Relaxed surfaces of CaCrO4 (I41/amd)

Miller indices refer to the conventional cell with roughly a = 7.2 Å, c = 6.2 Å. A slab's termination, or an adsorbate's site, needn't be the most stable one. Unless it was free, the lattice is the bulk crystal's, which may come from another functional.

A (101) slab (6 Ca, 6 Cr and 24 O atoms), relaxed in r2SCAN+rVV10:
36
Lattice="5.964 0 0 -1.631 5.7367 0 0 0 27.9766" pbc="T T F"
Ca 1.503 1.117 7.833
O 3.17 2.694 7.811
O -1.189 4.819 7.811
O 1.707 5.468 8.345
O -0.202 2.405 8.487
Cr 4.438 3.405 8.551
Cr 1.5 5.624 9.939
O 1.812 0.884 10.073
O 4.17 3.607 10.16
O 4.455 0.527 10.663
O 1.247 4.176 10.663
Ca 0.097 2.179 11.047
Ca 3.14 4.385 12.218
O 0.451 0.283 12.677
O 2.017 2.357 12.677
O 4.989 2.989 12.946
O 1.439 5.67 13.286
Cr 1.768 0.917 13.411
Cr 4.756 3.165 14.565
O 3.454 4.148 14.69
O 1.535 1.093 15.03
O 4.507 1.725 15.3
O 0.109 3.798 15.3
Ca 1.753 5.433 15.759
Ca 0.463 1.903 16.929
O 2.069 3.555 17.314
O 3.646 5.643 17.314
O 2.354 0.474 17.816
O 4.712 3.198 17.904
Cr 3.393 4.194 18.038
Cr 2.086 0.677 19.425
O 0.762 1.677 19.49
O 3.187 4.35 19.631
Ca 5.021 2.965 20.144
O 3.355 1.387 20.165
O 0.118 4.999 20.165
